Relaxed point defects in Ba2P7Br (P21/m)

Each is one defect in a periodic cell, named by the atoms that it adds and removes. Nearby atoms may have rearranged, and its site needn't be the most stable one. Unless it was free, the lattice is the bulk crystal's, which may come from another functional.

One interstitial H atom (Ba16Br8HP56, charge +1), loosely relaxed in r2SCAN:
81
Lattice="0 -13.844 0 7.577 0 -11.914 12.7415 -6.922 0.0065" pbc="T T T"
P 17.073 -19.016 -11.304
P 10.68 -12.105 -11.259
P 17.063 -12.109 -11.264
P 10.693 -5.177 -11.26
P 19.152 -18.892 -10.802
P 12.768 -12.113 -10.766
P 19.153 -12.097 -10.77
P 12.777 -5.195 -10.76
Ba 7.149 -8.536 -10.229
Ba 13.33 -15.543 -10.141
Ba 13.359 -8.672 -10.133
Ba 7.029 -1.764 -10.134
P 15.921 -17.941 -9.738
P 9.668 -13.271 -9.654
P 16.059 -13.288 -9.665
P 9.685 -10.934 -9.655
P 16.091 -6.356 -9.714
P 16.06 -10.964 -9.644
P 9.689 -6.34 -9.65
P 9.695 -4.014 -9.644
P 6.24 -12.071 -8.661
H 17.771 -16.267 -8.64
P 12.555 -12.115 -8.598
P 6.212 -5.201 -8.608
P 12.562 -5.2 -8.591
P 11.213 -13.787 -8.274
P 17.616 -13.809 -8.292
P 17.606 -10.455 -8.26
P 11.227 -10.433 -8.27
P 11.226 -6.88 -8.276
P 17.632 -6.808 -8.276
P 11.24 -3.513 -8.263
P 17.401 -17.573 -8.185
Br 8.078 -15.554 -6.957
Br 14.481 -15.62 -6.975
Br 8.001 -8.715 -7.002
Br 14.478 -8.627 -6.967
Ba 15.248 -12.136 -6.465
Ba 8.884 -5.196 -6.456
Ba 8.904 -12.115 -6.433
Ba 15.129 -19.119 -6.337
Ba 11.496 -15.566 -5.394
Ba 11.503 -8.67 -5.384
Ba 5.146 -1.744 -5.376
Ba 5.133 -8.635 -5.317
Br 5.912 -12.134 -4.929
Br 12.29 -12.12 -4.911
Br 5.918 -5.21 -4.922
Br 12.23 -5.216 -4.882
P 9.156 -17.26 -3.578
P 2.78 -13.919 -3.565
P 9.15 -13.902 -3.562
P 2.776 -10.337 -3.594
P 9.146 -10.343 -3.575
P 2.777 -6.973 -3.584
P 9.139 -6.988 -3.587
P 2.776 -3.424 -3.598
P 14.188 -15.578 -3.276
P 7.813 -8.666 -3.253
P 14.182 -8.671 -3.257
P 7.823 -15.586 -3.241
P 10.71 -16.75 -2.207
P 4.33 -14.433 -2.192
P 10.707 -14.416 -2.198
P 4.323 -9.838 -2.213
P 10.693 -9.828 -2.2
P 4.324 -7.493 -2.209
P 10.692 -7.491 -2.209
P 4.317 -2.922 -2.21
Ba 6.978 -5.197 -1.764
Ba 13.387 -19.054 -1.747
Ba 6.998 -12.128 -1.731
Ba 13.372 -12.11 -1.74
P 7.62 -15.593 -1.071
P 1.24 -8.668 -1.119
P 7.599 -8.66 -1.085
P 1.225 -1.753 -1.095
P 9.712 -15.592 -0.59
P 3.321 -8.669 -0.612
P 9.688 -8.659 -0.599
P 3.31 -1.765 -0.601

One interstitial H atom (Ba16Br8HP56, charge -1), loosely relaxed in r2SCAN:
81
Lattice="0 -13.844 0 7.577 0 -11.914 12.7415 -6.922 0.0065" pbc="T T T"
P 17.034 -19.012 -11.286
P 17.002 -12.085 -11.292
P 10.656 -5.175 -11.275
P 10.416 -12.104 -10.97
P 19.127 -18.995 -10.802
P 19.09 -12.097 -10.805
P 12.743 -5.197 -10.792
P 12.571 -12.08 -10.748
H 9.973 -9.294 -10.321
Ba 6.938 -8.611 -10.162
Ba 7.022 -1.715 -10.16
Ba 13.28 -15.522 -10.14
Ba 13.316 -8.703 -10.115
P 16.017 -17.858 -9.681
P 15.989 -13.25 -9.687
P 16 -10.921 -9.685
P 16.037 -6.354 -9.69
P 9.635 -6.35 -9.688
P 9.661 -3.999 -9.671
P 9.675 -13.663 -9.598
P 9.694 -10.515 -9.628
P 6.186 -12.086 -8.644
P 12.497 -12.127 -8.557
P 6.148 -5.172 -8.643
P 12.537 -5.211 -8.624
P 17.575 -17.348 -8.311
P 17.547 -13.766 -8.32
P 17.557 -10.415 -8.319
P 11.183 -6.88 -8.312
P 17.603 -6.849 -8.324
P 11.212 -3.527 -8.284
P 11.322 -13.894 -8.183
P 11.275 -10.39 -8.117
Br 8.04 -15.671 -6.958
Br 14.501 -15.632 -6.966
Br 14.478 -8.59 -6.965
Br 8.017 -8.525 -6.981
Ba 8.909 -12.181 -6.691
Ba 15.244 -19.037 -6.503
Ba 15.2 -12.097 -6.518
Ba 8.845 -5.192 -6.503
Ba 11.526 -15.577 -5.407
Ba 5.109 -8.654 -5.447
Ba 11.499 -8.626 -5.387
Ba 5.111 -1.709 -5.44
Br 5.946 -12.113 -4.961
Br 12.318 -12.095 -4.876
Br 5.9 -5.182 -4.945
Br 12.301 -5.201 -4.913
P 2.751 -6.961 -3.659
P 2.764 -3.401 -3.652
P 9.142 -17.246 -3.606
P 2.768 -13.883 -3.613
P 9.136 -13.882 -3.629
P 2.765 -10.327 -3.603
P 9.129 -10.331 -3.627
P 9.123 -6.969 -3.599
P 7.807 -15.564 -3.301
P 14.176 -15.565 -3.278
P 7.794 -8.655 -3.293
P 14.179 -8.645 -3.292
P 4.332 -14.413 -2.263
P 4.343 -9.794 -2.275
P 4.335 -7.454 -2.32
P 4.324 -2.9 -2.285
P 10.688 -16.732 -2.229
P 10.68 -14.397 -2.247
P 10.671 -9.82 -2.239
P 10.675 -7.481 -2.224
Ba 6.951 -12.108 -1.753
Ba 13.37 -12.093 -1.751
Ba 6.984 -5.18 -1.757
Ba 13.386 -19.035 -1.714
P 7.586 -15.563 -1.132
P 7.583 -8.653 -1.122
P 1.268 -8.616 -1.117
P 1.248 -1.73 -1.134
P 3.373 -8.59 -0.681
P 3.342 -1.75 -0.656
P 9.671 -15.56 -0.637
P 9.671 -8.66 -0.626

One interstitial H atom (Ba16Br8HP56, atomic moments summing to 0.5 μB), loosely relaxed in r2SCAN:
81
Lattice="0 -13.844 0 7.577 0 -11.914 12.7415 -6.922 0.0065" pbc="T T T"
P 17.052 -19.015 -11.292
P 17.008 -12.091 -11.287
P 10.655 -5.172 -11.278
P 10.483 -12.095 -11.046
P 19.142 -19.008 -10.794
P 12.631 -12.096 -10.793
P 19.096 -12.099 -10.798
P 12.742 -5.187 -10.787
H 9.975 -9.388 -10.333
Ba 13.343 -15.573 -10.159
Ba 6.924 -8.604 -10.169
Ba 6.969 -1.746 -10.166
Ba 13.35 -8.659 -10.122
P 16.032 -17.856 -9.69
P 9.751 -13.688 -9.701
P 15.998 -13.259 -9.685
P 16.004 -10.931 -9.679
P 9.641 -6.339 -9.679
P 16.041 -6.345 -9.694
P 9.656 -4.002 -9.673
P 9.725 -10.592 -9.629
P 6.18 -12.098 -8.638
P 12.561 -12.122 -8.627
P 6.147 -5.178 -8.635
P 12.541 -5.197 -8.619
P 17.579 -17.35 -8.309
P 17.55 -13.775 -8.312
P 17.555 -10.423 -8.305
P 11.189 -6.868 -8.303
P 17.592 -6.856 -8.318
P 11.208 -3.514 -8.29
P 11.245 -13.818 -8.21
P 11.313 -10.424 -8.132
Br 8.048 -15.6 -6.973
Br 14.454 -15.59 -6.981
Br 8.05 -8.599 -6.996
Br 14.476 -8.599 -6.955
Ba 8.837 -12.091 -6.571
Ba 15.24 -19.03 -6.493
Ba 15.233 -12.101 -6.483
Ba 8.842 -5.184 -6.494
Ba 11.511 -15.594 -5.383
Ba 5.108 -8.644 -5.441
Ba 11.513 -8.612 -5.377
Ba 5.103 -1.708 -5.43
Br 5.906 -12.107 -4.949
Br 12.298 -12.141 -4.913
Br 5.893 -5.179 -4.942
Br 12.288 -5.185 -4.918
P 9.127 -17.246 -3.602
P 2.762 -13.878 -3.596
P 9.124 -13.888 -3.625
P 2.765 -10.32 -3.605
P 9.129 -10.321 -3.628
P 2.752 -6.962 -3.642
P 9.121 -6.964 -3.603
P 2.76 -3.392 -3.616
P 7.79 -15.566 -3.3
P 14.171 -15.565 -3.278
P 7.79 -8.648 -3.3
P 14.171 -8.636 -3.274
P 4.339 -9.795 -2.267
P 4.333 -7.456 -2.3
P 4.322 -2.891 -2.252
P 10.676 -16.733 -2.226
P 4.323 -14.402 -2.239
P 10.672 -14.395 -2.243
P 10.675 -9.819 -2.245
P 10.672 -7.479 -2.229
Ba 6.967 -12.104 -1.768
Ba 13.358 -12.099 -1.755
Ba 6.983 -5.182 -1.757
Ba 13.358 -19.024 -1.738
P 7.574 -15.556 -1.13
P 7.576 -8.659 -1.129
P 1.261 -8.622 -1.114
P 1.235 -1.72 -1.114
P 3.363 -8.598 -0.669
P 9.66 -15.557 -0.637
P 9.663 -8.662 -0.637
P 3.328 -1.736 -0.633
